Relaxed crystal structures

BaLaCuTe3 (Pnma), relaxed in HSEsol:
{"group": "Pnma", "cell": {"a": 11.86, "b": 4.487, "c": 14.715}, "sites": [["Ba", "4c", 0.219, 0.25, 0.002], ["La", "4c", 0.4813, 0.25, 0.7616], ["Cu", "4c", 0.264, 0.25, 0.2804], ["Te", "4c", 0.0975, 0.25, 0.3984], ["Te", "4c", 0.2368, 0.25, 0.6781], ["Te", "4c", 0.4488, 0.25, 0.3824]]}
